Relaxed point defects in CaMgSeS (R3m)

Each is one defect in a periodic cell, named by the atoms that it adds and removes. Nearby atoms may have rearranged, and its site needn't be the most stable one. Unless it was free, the lattice is the bulk crystal's, which may come from another functional.

One S vacancy (Ca12Mg12S11Se12, charge +2), loosely relaxed in r2SCAN+rVV10:
47
Lattice="-7.861 2.2693 -6.4207 -1.9652 -7.9424 -6.4207 -9.8262 1.1346 6.4207" pbc="T T T"
Ca -9.824 -5.668 -12.826
Mg -9.82 -3.12 -9.655
S -5.942 -5.68 -8.055
S -11.746 -2.286 -8.075
S -7.893 -2.301 -8.055
Ca -15.757 -4.527 -6.422
Ca -9.811 -1.117 -6.396
Ca -11.924 -4.453 -6.313
Ca -7.732 -4.462 -6.28
Se -11.881 -0.048 -4.654
Se -7.88 -6.804 -4.637
Se -13.829 -3.394 -4.576
Se -9.835 -3.418 -4.638
Se -3.88 -6.827 -4.5
Se -17.748 -3.436 -4.488
Se -5.837 -3.367 -4.549
Se -7.857 0.057 -4.5
Mg -10.061 1.006 -3.254
Mg -5.651 1 -3.234
Mg -13.727 -5.676 -3.087
Mg -9.831 -5.673 -3.1
Mg -5.887 -5.673 -3.081
Mg -11.832 -2.291 -3.082
Mg -7.86 -2.255 -3.081
Mg -3.88 -2.239 -3.065
Mg -13.801 1.115 -3.083
Mg -15.75 -2.283 -3.037
S -11.796 -4.538 -1.673
S -7.876 -4.543 -1.684
S -13.766 -1.135 -1.655
S -9.794 -1.109 -1.691
S -5.893 -1.079 -1.653
S -1.95 -1.12 -1.667
S -15.727 2.272 -1.672
S -11.757 2.293 -1.691
Ca -11.755 0.027 -0.075
Ca -13.736 -3.407 0.007
Ca -9.839 -3.437 -0.003
Ca -5.928 -3.42 -0.047
Ca -15.718 0.025 0.008
Ca -3.912 0.011 0.026
Ca -7.857 -0.148 0.107
Se -7.893 -2.332 1.845
Se -11.77 -2.175 1.758
Se -13.668 1.11 1.758
Se -9.79 1.159 1.755
Mg -9.818 -1.097 3.335

One S vacancy (Ca12Mg12S11Se12, charge -2), loosely relaxed in r2SCAN+rVV10:
47
Lattice="-7.861 2.2693 -6.4207 -1.9652 -7.9424 -6.4207 -9.8262 1.1346 6.4207" pbc="T T T"
Mg -9.876 -3.542 -9.283
S -5.757 -5.599 -8.104
S -11.97 -2.163 -8.114
S -7.694 -2.168 -8.116
Ca -8.001 -4.595 -6.637
Ca -11.707 -4.475 -6.541
Ca -9.828 -1.245 -6.52
Ca -15.73 -4.538 -6.37
Ca -3.915 -4.528 -6.382
Ca -13.776 -1.135 -6.366
Ca -5.875 -1.116 -6.388
Ca -7.867 2.266 -6.388
Se -5.968 -3.436 -4.687
Se -7.865 -6.792 -4.599
Se -3.956 -6.824 -4.6
Se -13.716 -3.412 -4.62
Se -9.822 -3.409 -4.585
Se -11.763 0.013 -4.626
Se -7.896 -0.025 -4.618
Se -17.709 -3.414 -4.534
Mg -13.734 -5.658 -3.08
Mg -9.816 -5.661 -3.074
Mg -5.934 -5.629 -3.098
Mg -7.849 -2.314 -3.096
Mg -4.006 -2.302 -3.11
Mg -15.671 -2.238 -3.079
Mg -11.764 -2.249 -3.09
Mg -13.724 1.154 -3.092
Mg -9.78 1.151 -3.098
Mg -6.059 1.16 -2.89
S -11.773 -4.536 -1.651
S -5.896 -1.297 -1.686
S -13.702 -1.103 -1.655
S -1.943 -1.122 -1.678
S -15.708 2.301 -1.654
S -11.791 2.282 -1.652
S -7.899 -4.554 -1.64
S -9.819 -1.143 -1.646
Ca -7.787 0.038 -0.103
Ca -4.001 0.043 -0.075
Ca -9.839 -3.411 0.053
Ca -11.775 0.012 0.05
Se -7.851 -2.223 1.8
Se -9.782 1.168 1.778
Se -11.799 -2.283 1.867
Se -13.773 1.143 1.861
Mg -9.8 -1.113 3.338

One S vacancy (Ca12Mg12S11Se12, charge -1, atomic moments summing to 0.3 μB), relaxed in r2SCAN+rVV10:
47
Lattice="-7.861 2.2693 -6.4207 -1.9652 -7.9424 -6.4207 -9.8262 1.1346 6.4207" pbc="T T T"
Ca -9.832 -5.673 -12.821
Mg -9.857 -3.483 -9.375
S -5.799 -5.637 -8.098
S -11.88 -2.195 -8.098
S -7.78 -2.198 -8.103
Ca -7.947 -4.582 -6.584
Ca -11.752 -4.503 -6.507
Ca -9.822 -1.171 -6.458
Ca -15.723 -4.537 -6.38
Ca -3.927 -4.53 -6.392
Ca -13.767 -1.135 -6.388
Ca -5.889 -1.129 -6.394
Se -5.949 -3.43 -4.653
Se -7.866 -6.795 -4.61
Se -3.938 -6.819 -4.584
Se -13.735 -3.408 -4.61
Se -9.821 -3.411 -4.607
Se -11.775 0.011 -4.613
Se -7.878 0.001 -4.587
Se -17.708 -3.411 -4.546
Mg -13.739 -5.665 -3.092
Mg -9.819 -5.665 -3.084
Mg -5.92 -5.645 -3.093
Mg -11.776 -2.262 -3.096
Mg -7.854 -2.297 -3.094
Mg -3.976 -2.29 -3.106
Mg -15.691 -2.247 -3.081
Mg -9.811 1.145 -3.076
Mg -13.745 1.151 -3.097
Mg -5.984 1.151 -2.955
S -11.776 -4.531 -1.652
S -5.88 -1.235 -1.675
S -13.726 -1.112 -1.66
S -9.827 -1.144 -1.659
S -1.95 -1.122 -1.67
S -15.711 2.288 -1.653
S -11.805 2.281 -1.661
S -7.883 -4.546 -1.644
Ca -7.816 0.022 -0.084
Ca -9.829 -3.4 0.039
Ca -11.777 0.013 0.03
Ca -3.959 0.025 -0.034
Se -11.798 -2.275 1.844
Se -7.857 -2.242 1.809
Se -13.769 1.138 1.843
Se -9.796 1.157 1.788
Mg -9.813 -1.117 3.327

One Se vacancy (Ca12Mg12S12Se11, charge -1, atomic moments summing to 0.3 μB), relaxed in r2SCAN+rVV10:
47
Lattice="-7.861 2.2693 -6.4207 -1.9652 -7.9424 -6.4207 -9.8262 1.1346 6.4207" pbc="T T T"
Mg -9.646 -3.513 -9.579
S -9.844 -5.688 -8.07
S -5.899 -5.67 -8.08
S -11.787 -2.272 -8.086
S -7.861 -2.266 -8.071
Ca -19.547 -4.482 -6.388
Ca -15.855 -4.476 -6.363
Ca -11.809 -4.526 -6.418
Ca -7.875 -4.545 -6.407
Ca -3.941 -4.526 -6.425
Ca -9.825 -1.135 -6.417
Se -7.869 -6.818 -4.588
Se -3.888 -6.803 -4.606
Se -13.797 -3.401 -4.607
Se -9.838 -3.406 -4.587
Se -5.905 -3.407 -4.609
Se -11.793 0 -4.597
Se -7.837 0.036 -4.6
Mg -15.894 -2.361 -3.163
Mg -5.906 1.334 -3.155
Mg -13.755 -5.673 -3.094
Mg -5.872 -5.673 -3.079
Mg -11.812 -2.264 -3.069
Mg -3.94 -2.276 -3.06
Mg -7.852 -2.249 -3.076
Mg -13.764 1.114 -3.069
Mg -9.843 1.126 -3.072
Mg -9.826 -5.673 -3.028
S -11.834 -4.528 -1.678
S -7.838 -4.528 -1.671
S -13.753 -1.135 -1.664
S -5.895 -1.13 -1.665
S -1.944 -1.125 -1.663
S -15.73 2.222 -1.691
S -9.828 -1.178 -1.644
S -11.824 2.285 -1.647
Ca -5.892 -3.402 -0.003
Ca -15.714 -0.009 -0.005
Ca -11.795 -0.002 0.021
Ca -7.86 -0.022 0.006
Ca -3.929 0.002 0.002
Ca -9.837 -3.557 0.069
Se -11.787 -2.3 1.818
Se -7.876 -2.307 1.809
Se -9.812 1.143 1.82
Se -13.782 1.158 1.821
Mg -9.824 -1.133 3.327

One interstitial S atom (Ca12Mg12S13Se12, charge -2), relaxed in r2SCAN+rVV10:
49
Lattice="-7.861 2.2693 -6.4207 -1.9652 -7.9424 -6.4207 -9.8262 1.1346 6.4207" pbc="T T T"
Mg -9.916 -3.479 -9.458
S -9.838 -5.677 -8.065
S -5.894 -5.666 -8.072
S -11.882 -2.827 -8.111
S -7.858 -2.263 -8.072
Ca -9.847 -1.105 -6.469
Ca -7.892 -4.553 -6.438
Ca -3.93 -4.592 -6.401
Ca -15.666 -4.496 -6.38
Ca -5.947 -1.102 -6.4
Ca -11.802 -4.641 -6.319
Ca -19.479 -4.434 -6.318
Se -3.935 -6.871 -4.651
Se -7.922 0.033 -4.652
Se -7.851 -6.809 -4.594
Se -13.745 -3.377 -4.551
Se -9.825 -3.394 -4.59
Se -5.968 -3.443 -4.636
Se -17.621 -3.362 -4.516
Se -11.817 -0.012 -4.428
Mg -3.989 -2.296 -3.558
Mg -5.898 -5.798 -3.069
Mg -9.801 -5.658 -3.059
Mg -7.972 -2.204 -3.07
Mg -13.668 -5.62 -3.019
Mg -15.696 -2.25 -3.03
Mg -11.794 -2.229 -3.027
Mg -13.727 1.118 -3.028
Mg -9.859 1.119 -3.046
Mg -6.009 1.101 -3.039
S -7.882 -4.545 -1.656
S -6.423 -0.928 -1.694
S -1.39 -0.794 -1.676
S -11.704 -4.416 -1.631
S -13.812 -1.16 -1.563
S -9.921 -1.12 -1.59
S -11.831 2.184 -1.59
S -15.578 2.289 -1.629
S -3.852 -2.224 -1.324
Ca -5.82 -3.358 -0.127
Ca -3.912 -0.03 -0.054
Ca -9.766 -3.37 0.043
Ca -11.824 -0.016 0.058
Ca -7.955 0.045 0.1
Se -11.768 -2.316 1.836
Se -9.828 1.135 1.843
Se -13.786 1.185 1.834
Se -7.833 -2.269 1.869
Mg -9.743 -1.078 3.402

One interstitial S atom (Ca12Mg12S13Se12, charge -1, atomic moments summing to 0.6 μB), loosely relaxed in r2SCAN+rVV10:
49
Lattice="-7.861 2.2693 -6.4207 -1.9652 -7.9424 -6.4207 -9.8262 1.1346 6.4207" pbc="T T T"
Mg -9.909 -3.446 -9.45
S -9.859 -5.687 -8.072
S -5.907 -5.685 -8.069
S -11.895 -2.685 -8.082
S -7.884 -2.264 -8.067
Ca -7.916 -4.569 -6.445
Ca -3.937 -4.598 -6.413
Ca -15.683 -4.497 -6.383
Ca -9.837 -1.212 -6.351
Ca -5.953 -1.104 -6.414
Ca -11.818 -4.628 -6.341
Ca -19.503 -4.448 -6.271
Se -5.997 -3.459 -4.651
Se -3.95 -6.853 -4.615
Se -7.896 -6.804 -4.568
Se -13.751 -3.36 -4.573
Se -9.841 -3.441 -4.563
Se -7.911 0.012 -4.613
Se -17.631 -3.367 -4.51
Se -11.821 -0.016 -4.459
Mg -4.045 -2.326 -3.609
Mg -13.709 -5.586 -3.07
Mg -5.923 -5.777 -3.047
Mg -9.825 -5.672 -3.036
Mg -15.703 -2.252 -3.043
Mg -11.803 -2.25 -3.028
Mg -7.964 -2.235 -3.044
Mg -13.75 1.119 -3.029
Mg -9.863 1.119 -3.046
Mg -5.976 1.095 -3.029
S -6.301 -1.008 -1.664
S -1.405 -0.793 -1.707
S -11.727 -4.457 -1.626
S -7.858 -4.532 -1.635
S -13.814 -1.163 -1.579
S -9.904 -1.13 -1.61
S -11.833 2.204 -1.609
S -15.625 2.293 -1.626
S -3.492 -2.036 -1.425
Ca -5.742 -3.312 -0.138
Ca -9.775 -3.384 0.039
Ca -11.823 -0.015 0.04
Ca -3.994 0.022 0.049
Ca -7.95 0.026 0.078
Se -11.78 -2.313 1.826
Se -7.825 -2.279 1.849
Se -9.835 1.131 1.832
Se -13.791 1.175 1.826
Mg -9.74 -1.126 3.356

One interstitial Se atom (Ca12Mg12S12Se13, charge -2), loosely relaxed in r2SCAN+rVV10:
49
Lattice="-7.861 2.2693 -6.4207 -1.9652 -7.9424 -6.4207 -9.8262 1.1346 6.4207" pbc="T T T"
Mg -9.926 -3.46 -9.433
S -9.848 -5.683 -8.063
S -5.898 -5.68 -8.069
S -11.91 -2.859 -8.083
S -7.879 -2.258 -8.066
Ca -7.907 -4.564 -6.453
Ca -3.926 -4.607 -6.419
Ca -15.659 -4.485 -6.388
Ca -9.824 -1.126 -6.4
Ca -5.957 -1.09 -6.422
Ca -11.809 -4.654 -6.299
Ca -19.454 -4.419 -6.278
Se -5.986 -3.452 -4.666
Se -3.924 -6.86 -4.633
Se -7.862 -6.808 -4.588
Se -9.826 -3.409 -4.583
Se -7.904 0.037 -4.63
Se -17.609 -3.352 -4.506
Se -13.746 -3.377 -4.542
Se -11.823 -0.016 -4.437
Mg -3.998 -2.295 -3.727
Mg -5.908 -5.8 -3.065
Mg -7.973 -2.212 -3.061
Mg -9.819 -5.668 -3.043
Mg -13.674 -5.619 -3.014
Mg -15.698 -2.249 -3.033
Mg -11.793 -2.233 -3.024
Mg -13.732 1.118 -3.026
Mg -9.862 1.122 -3.038
Mg -5.995 1.091 -3.014
S -7.877 -4.543 -1.658
S -6.448 -0.936 -1.666
S -1.32 -0.742 -1.652
S -11.694 -4.406 -1.628
S -13.821 -1.167 -1.567
S -9.922 -1.117 -1.6
S -11.835 2.177 -1.598
S -15.569 2.297 -1.628
Se -3.8 -2.211 -1.432
Ca -5.824 -3.364 -0.126
Ca -9.753 -3.367 0.034
Ca -11.821 -0.015 0.038
Ca -3.91 -0.008 -0.005
Ca -7.966 0.045 0.116
Se -11.757 -2.328 1.809
Se -13.791 1.205 1.807
Se -7.837 -2.268 1.879
Se -9.842 1.123 1.851
Mg -9.758 -1.082 3.412

One interstitial Se atom (Ca12Mg12S12Se13, charge -1, atomic moments summing to 0.6 μB), loosely relaxed in r2SCAN+rVV10:
49
Lattice="-7.861 2.2693 -6.4207 -1.9652 -7.9424 -6.4207 -9.8262 1.1346 6.4207" pbc="T T T"
Mg -9.927 -3.418 -9.442
S -9.86 -5.682 -8.079
S -5.919 -5.682 -8.076
S -11.938 -2.717 -8.073
S -7.916 -2.249 -8.054
Ca -7.917 -4.587 -6.456
Ca -3.941 -4.607 -6.42
Ca -15.686 -4.482 -6.39
Ca -5.962 -1.096 -6.433
Ca -11.829 -4.646 -6.343
Ca -19.498 -4.429 -6.25
Ca -9.8 -1.324 -6.192
Se -6.019 -3.464 -4.666
Se -3.961 -6.854 -4.612
Se -7.886 -6.821 -4.576
Se -13.755 -3.34 -4.579
Se -7.899 0.019 -4.601
Se -9.837 -3.511 -4.518
Se -17.63 -3.349 -4.502
Se -11.826 -0.026 -4.444
Mg -4.085 -2.293 -3.688
Mg -13.715 -5.524 -3.114
Mg -5.946 -5.792 -3.047
Mg -9.847 -5.711 -3.019
Mg -11.804 -2.253 -3.006
Mg -15.715 -2.236 -3.034
Mg -7.946 -2.247 -3.019
Mg -13.762 1.114 -3.025
Mg -9.867 1.129 -3.042
Mg -5.962 1.111 -3.029
S -6.253 -1.009 -1.669
S -7.857 -4.531 -1.632
S -11.715 -4.424 -1.617
S -13.823 -1.165 -1.574
S -9.888 -1.124 -1.619
S -11.848 2.191 -1.612
S -15.627 2.299 -1.623
Se -3.349 -2.153 -1.456
Ca -5.756 -3.324 -0.126
Ca -9.771 -3.375 0.039
Ca -11.818 -0.018 0.031
Ca -3.975 0.006 0.034
Ca -7.934 0.019 0.063
Se -11.791 -2.309 1.807
Se -9.829 1.123 1.799
Se -13.793 1.199 1.802
Se -7.84 -2.27 1.86
Mg -9.788 -1.103 3.364
S -11.189 0.498 4.664

One interstitial Ca atom (Ca13Mg12S12Se12, charge +2), loosely relaxed in r2SCAN+rVV10:
49
Lattice="-7.861 2.2693 -6.4207 -1.9652 -7.9424 -6.4207 -9.8262 1.1346 6.4207" pbc="T T T"
Ca -9.751 -5.631 -12.682
Mg -9.865 -3.465 -9.381
S -5.957 -5.763 -8.042
S -9.866 -5.686 -7.97
S -7.971 -2.273 -8.041
S -11.807 -2.379 -7.874
Ca -3.942 -4.887 -6.51
Ca -6.21 -0.964 -6.511
Ca -7.899 -4.556 -6.379
Ca -15.707 -4.475 -6.348
Ca -11.773 -4.533 -6.233
Ca -13.792 -1.15 -6.221
Ca -9.859 -1.149 -6.233
Se -5.923 -3.415 -4.617
Se -7.847 -6.758 -4.493
Se -3.931 -6.821 -4.478
Se -17.674 -3.396 -4.485
Se -9.778 -3.409 -4.491
Se -7.872 0.008 -4.48
Se -13.768 -3.413 -4.432
Se -11.82 -0.015 -4.428
Mg -13.724 -5.701 -3.006
Mg -5.878 -5.676 -2.956
Mg -9.773 -5.637 -2.993
Mg -15.773 -2.296 -3.002
Mg -11.727 -2.311 -2.996
Mg -7.859 -2.245 -2.954
Mg -9.808 1.146 -3.003
Mg -5.979 1.141 -2.955
Mg -13.762 1.22 -3
Ca -3.928 -2.269 -2.682
S -11.715 -4.558 -1.599
S -7.807 -4.5 -1.585
S -9.762 -1.15 -1.587
S -15.705 2.349 -1.603
S -11.772 2.34 -1.589
S -5.995 -1.089 -1.458
S -1.853 -1.063 -1.456
S -13.77 -1.14 -1.434
Ca -11.5 0.172 -0.067
Ca -9.767 -3.415 0.077
Ca -7.849 0.018 0.182
Ca -3.965 -0.019 0.191
Mg -13.765 -1.141 0.936
Se -11.782 -2.286 1.806
Se -13.772 1.154 1.806
Se -7.875 -2.269 1.989
Se -9.817 1.14 1.956
Mg -9.839 -1.091 3.417

One interstitial Ca atom (Ca13Mg12S12Se12, charge +1, atomic moments summing to 0.3 μB), relaxed in r2SCAN+rVV10:
49
Lattice="-7.861 2.2693 -6.4207 -1.9652 -7.9424 -6.4207 -9.8262 1.1346 6.4207" pbc="T T T"
Ca -9.774 -5.632 -12.694
Mg -9.864 -3.464 -9.376
S -5.965 -5.76 -8.051
S -9.861 -5.69 -7.97
S -7.967 -2.28 -8.045
S -11.812 -2.374 -7.881
Ca -3.938 -4.905 -6.5
Ca -6.211 -0.954 -6.501
Ca -7.891 -4.555 -6.379
Ca -15.708 -4.479 -6.343
Ca -9.844 -1.14 -6.251
Ca -11.775 -4.54 -6.237
Ca -13.794 -1.151 -6.218
Se -5.932 -3.414 -4.61
Se -7.837 -6.759 -4.498
Se -3.931 -6.823 -4.458
Se -17.681 -3.396 -4.495
Se -9.78 -3.401 -4.501
Se -7.879 0.017 -4.465
Se -13.769 -3.42 -4.426
Se -11.809 -0.007 -4.438
Mg -13.728 -5.703 -2.973
Mg -5.878 -5.678 -2.953
Mg -9.766 -5.633 -2.997
Mg -15.778 -2.297 -3.002
Mg -11.726 -2.305 -2.998
Mg -9.814 1.148 -2.986
Mg -5.973 1.14 -2.954
Mg -13.755 1.216 -3.002
Mg -7.864 -2.244 -2.95
Ca -3.925 -2.261 -2.689
S -11.7 -4.552 -1.61
S -7.809 -4.507 -1.584
S -9.776 -1.154 -1.587
S -11.785 2.334 -1.585
S -15.691 2.353 -1.611
S -13.762 -1.142 -1.458
S -6.004 -1.096 -1.462
S -1.858 -1.081 -1.463
Ca -11.498 0.176 -0.048
Ca -9.768 -3.413 0.078
Ca -7.858 0.02 0.182
Ca -3.944 -0.005 0.165
Mg -13.769 -1.15 0.923
Se -11.772 -2.287 1.804
Se -13.768 1.156 1.803
Se -7.88 -2.264 1.994
Se -9.821 1.145 1.971
Mg -9.841 -1.091 3.436

One interstitial Mg atom (Ca12Mg13S12Se12, charge +2), loosely relaxed in r2SCAN+rVV10:
49
Lattice="-7.861 2.2693 -6.4207 -1.9652 -7.9424 -6.4207 -9.8262 1.1346 6.4207" pbc="T T T"
Mg -9.826 -3.455 -9.493
S -9.839 -5.681 -8.095
S -5.918 -5.65 -8.067
S -11.789 -2.292 -8.081
S -7.85 -2.297 -8.071
Ca -7.912 -4.567 -6.422
Ca -19.608 -4.513 -6.374
Ca -15.692 -4.509 -6.433
Ca -11.806 -4.543 -6.441
Ca -3.951 -4.523 -6.402
Ca -9.814 -1.164 -6.379
Ca -5.891 -1.162 -6.402
Ca -13.732 -1.125 -6.42
Se -7.906 -6.817 -4.612
Se -3.921 -6.782 -4.609
Se -5.978 -3.452 -4.642
Se -17.665 -3.393 -4.597
Se -13.75 -3.357 -4.64
Se -9.856 -3.438 -4.612
Se -11.773 0.009 -4.6
Se -7.832 -0.008 -4.611
Mg -9.785 1.156 -3.154
Mg -5.925 -5.713 -3.116
Mg -9.777 -5.645 -3.057
Mg -15.736 -2.282 -3.095
Mg -11.764 -2.257 -3.134
Mg -7.91 -2.277 -3.116
Mg -13.728 1.152 -3.133
Mg -5.939 1.159 -3.072
Mg -4.342 -2.502 -2.978
Mg -13.742 -5.232 -2.939
S -7.845 -4.531 -1.676
S -13.796 -1.157 -1.711
S -9.794 -1.15 -1.715
S -5.918 -1.121 -1.659
S -11.787 2.304 -1.715
S -11.761 -4.494 -1.636
S -15.671 2.272 -1.635
S -1.95 -1.114 -1.507
Ca -11.795 -0.003 -0.332
Ca -9.781 -3.396 -0.014
Ca -7.872 -0.014 -0.021
Ca -3.954 0.026 0.047
Se -11.781 -2.283 1.807
Se -7.807 -2.297 1.779
Se -13.761 1.141 1.81
Se -9.826 1.129 1.822
Mg -11.798 -0.01 2.632
Mg -9.422 -1.346 3.468

S in place of one Ca atom (Ca11Mg12S13Se12, charge +2), relaxed in r2SCAN+rVV10:
48
Lattice="-7.861 2.2693 -6.4207 -1.9652 -7.9424 -6.4207 -9.8262 1.1346 6.4207" pbc="T T T"
S -9.845 -5.681 -12.27
Mg -9.822 -3.32 -9.404
S -11.844 -2.313 -8.153
S -9.829 -5.674 -8.138
S -5.912 -5.624 -8.138
S -7.827 -2.305 -8.137
Ca -15.724 -4.614 -6.46
Ca -9.869 -1.122 -6.523
Ca -11.777 -4.521 -6.393
Ca -7.863 -4.538 -6.427
Ca -13.767 -1.142 -6.377
Se -3.728 -6.948 -4.779
Se -17.928 -3.543 -4.764
Se -7.883 0.243 -4.781
Se -7.777 -6.801 -4.622
Se -13.826 -3.423 -4.609
Se -5.898 -3.407 -4.622
Se -9.78 -3.333 -4.618
Se -11.775 0.01 -4.632
Mg -13.702 -5.699 -3.054
Mg -11.775 -2.288 -3.112
Mg -3.916 -2.263 -3.129
Mg -13.766 1.161 -3.112
Mg -9.891 -5.714 -3.021
Mg -15.511 -2.148 -2.961
Mg -9.906 1.088 -2.979
Mg -5.824 1.096 -2.987
Mg -6.092 -5.57 -2.948
Mg -7.869 -2.488 -2.949
S -11.79 -4.513 -1.694
S -5.961 -1.157 -1.733
S -13.676 -1.087 -1.653
S -9.763 -1.115 -1.713
S -1.973 -1.138 -1.693
S -15.695 2.254 -1.696
S -11.741 2.315 -1.712
S -7.916 -4.569 -1.582
Ca -13.72 -3.381 -0.066
Ca -15.685 0.02 -0.064
Ca -3.942 -0.042 -0.103
Ca -9.892 -3.369 -0.039
Ca -11.756 0.02 0.029
Ca -7.839 0.003 0.028
Se -11.803 -2.292 1.813
Se -7.911 -2.323 1.81
Se -13.78 1.133 1.813
Se -9.8 1.15 1.801
Mg -9.818 -1.074 3.367

S in place of one Ca atom (Ca11Mg12S13Se12, charge -2), loosely relaxed in r2SCAN+rVV10:
48
Lattice="-7.861 2.2693 -6.4207 -1.9652 -7.9424 -6.4207 -9.8262 1.1346 6.4207" pbc="T T T"
Mg -9.802 -3.45 -9.524
S -9.812 -5.7 -8.009
S -5.851 -5.69 -8.05
S -11.779 -2.269 -8.015
S -7.848 -2.255 -8.043
Ca -15.819 -4.555 -6.381
Ca -11.802 -4.557 -6.4
Ca -7.837 -4.543 -6.427
Ca -13.769 -1.143 -6.411
Ca -9.775 -1.06 -6.41
Ca -5.956 -1.038 -6.389
Ca -4.017 -4.525 -6.273
Se -7.793 -6.849 -4.668
Se -9.805 -3.395 -4.662
Se -13.769 -3.424 -4.625
Se -11.81 0.021 -4.6
Se -5.942 -3.37 -4.548
Se -7.879 0.014 -4.541
Se -3.996 -6.809 -4.376
Se -17.607 -3.429 -4.443
Mg -9.656 -5.841 -3.17
Mg -11.802 -2.15 -3.153
Mg -15.711 -2.3 -3.078
Mg -7.896 -2.215 -3.09
Mg -13.799 1.116 -3.072
Mg -9.802 1.125 -3.057
Mg -5.921 1.119 -3.086
Mg -13.712 -5.76 -3.037
Mg -5.896 -5.686 -3.009
Mg -3.927 -2.293 -3.047
S -11.468 -4.473 -2.204
S -2.035 -1.241 -1.773
S -7.838 -4.568 -1.661
S -15.651 2.221 -1.747
S -13.769 -1.178 -1.641
S -9.845 -1.168 -1.638
S -5.857 -1.127 -1.614
S -11.828 2.23 -1.592
S -12.196 -5.362 -0.436
Ca -9.983 -3.623 0.008
Ca -7.848 -0.061 0.005
Ca -11.806 -0.042 0.023
Ca -3.714 0.018 -0.003
Se -11.789 -2.292 1.833
Se -7.901 -2.325 1.785
Se -13.764 1.116 1.824
Se -9.817 1.064 1.764
Mg -9.819 -1.115 3.383

S in place of one Ca atom (Ca11Mg12S13Se12, charge -4), relaxed in r2SCAN+rVV10:
48
Lattice="-7.861 2.2693 -6.4207 -1.9652 -7.9424 -6.4207 -9.8262 1.1346 6.4207" pbc="T T T"
Mg -9.848 -3.45 -9.498
S -11.78 -2.265 -8.056
S -9.854 -5.693 -7.977
S -5.797 -5.722 -7.967
S -7.86 -2.162 -7.97
Ca -3.808 -4.69 -6.387
Ca -16.18 -4.522 -6.401
Ca -11.83 -4.528 -6.385
Ca -7.824 -4.518 -6.435
Ca -9.768 -1.019 -6.424
Ca -5.953 -0.993 -6.384
Se -13.884 -3.409 -4.771
Se -7.818 -6.828 -4.721
Se -9.817 -3.355 -4.726
Se -11.808 -0.006 -4.677
Se -5.851 -3.39 -4.625
Se -3.976 -6.825 -4.468
Se -7.891 -0.028 -4.476
Se -17.484 -3.285 -4.062
Mg -11.773 -2.127 -3.251
Mg -13.646 1.08 -3.24
Mg -5.948 -5.736 -3.113
Mg -7.932 -2.286 -3.12
Mg -3.919 -2.266 -3.079
Mg -5.947 1.138 -3.081
Mg -13.756 -5.626 -3.045
Mg -15.545 -2.182 -2.991
Mg -9.798 1.152 -3.027
Mg -10.26 -5.914 -2.556
S -11.974 -4.103 -2.042
S -15.454 1.9 -2.01
S -7.894 -4.557 -1.762
S -2.041 -1.177 -1.775
S -13.769 -1.144 -1.601
S -9.863 -1.126 -1.628
S -5.885 -1.125 -1.638
S -11.809 2.233 -1.625
S -10.975 -6.305 -0.275
Ca -5.969 -3.446 -0.091
Ca -10.03 -3.782 0.006
Ca -11.83 -0.022 0.023
Ca -7.869 -0.043 0.037
Ca -3.804 -0.007 -0.004
Se -7.922 -2.374 1.663
Se -11.775 -2.306 1.827
Se -9.857 1.116 1.836
Se -13.779 1.162 1.827
Mg -9.785 -1.157 3.382

S in place of one Ca atom (Ca11Mg12S13Se12, charge -1, atomic moments summing to 0.6 μB), loosely relaxed in r2SCAN+rVV10:
48
Lattice="-7.861 2.2693 -6.4207 -1.9652 -7.9424 -6.4207 -9.8262 1.1346 6.4207" pbc="T T T"
Mg -9.827 -3.417 -9.48
S -5.832 -5.688 -8.068
S -7.856 -2.265 -8.057
S -9.811 -5.696 -8.032
S -11.784 -2.265 -8.036
Ca -15.819 -4.551 -6.415
Ca -11.797 -4.552 -6.416
Ca -7.836 -4.54 -6.421
Ca -13.769 -1.15 -6.413
Ca -9.784 -1.058 -6.409
Ca -5.957 -1.057 -6.415
Ca -3.917 -4.583 -6.327
Se -7.816 -6.828 -4.66
Se -13.76 -3.437 -4.607
Se -9.835 -3.419 -4.617
Se -5.898 -3.394 -4.587
Se -11.815 0.014 -4.6
Se -7.878 -0.001 -4.558
Se -17.631 -3.421 -4.452
Se -3.993 -6.827 -4.433
Mg -13.818 -5.806 -3.155
Mg -9.732 -5.822 -3.175
Mg -15.672 -2.263 -3.05
Mg -3.907 -2.278 -3.058
Mg -11.794 -2.154 -3.139
Mg -7.878 -2.231 -3.115
Mg -13.784 1.145 -3.073
Mg -9.792 1.103 -3.077
Mg -5.949 1.09 -3.093
Mg -5.92 -5.652 -3.04
S -11.711 -4.601 -2.043
S -15.657 2.23 -1.753
S -7.879 -4.553 -1.669
S -2.016 -1.173 -1.745
S -13.755 -1.181 -1.642
S -9.859 -1.171 -1.643
S -5.872 -1.143 -1.641
S -11.811 2.257 -1.629
S -11.853 -5.47 -0.155
Ca -11.816 -0.023 0.008
Ca -7.849 -0.048 -0.004
Ca -3.808 -0.004 -0.012
Ca -9.868 -3.48 0.052
Se -9.828 1.077 1.747
Se -11.78 -2.277 1.841
Se -7.873 -2.306 1.805
Se -13.796 1.116 1.793
Mg -9.823 -1.086 3.394
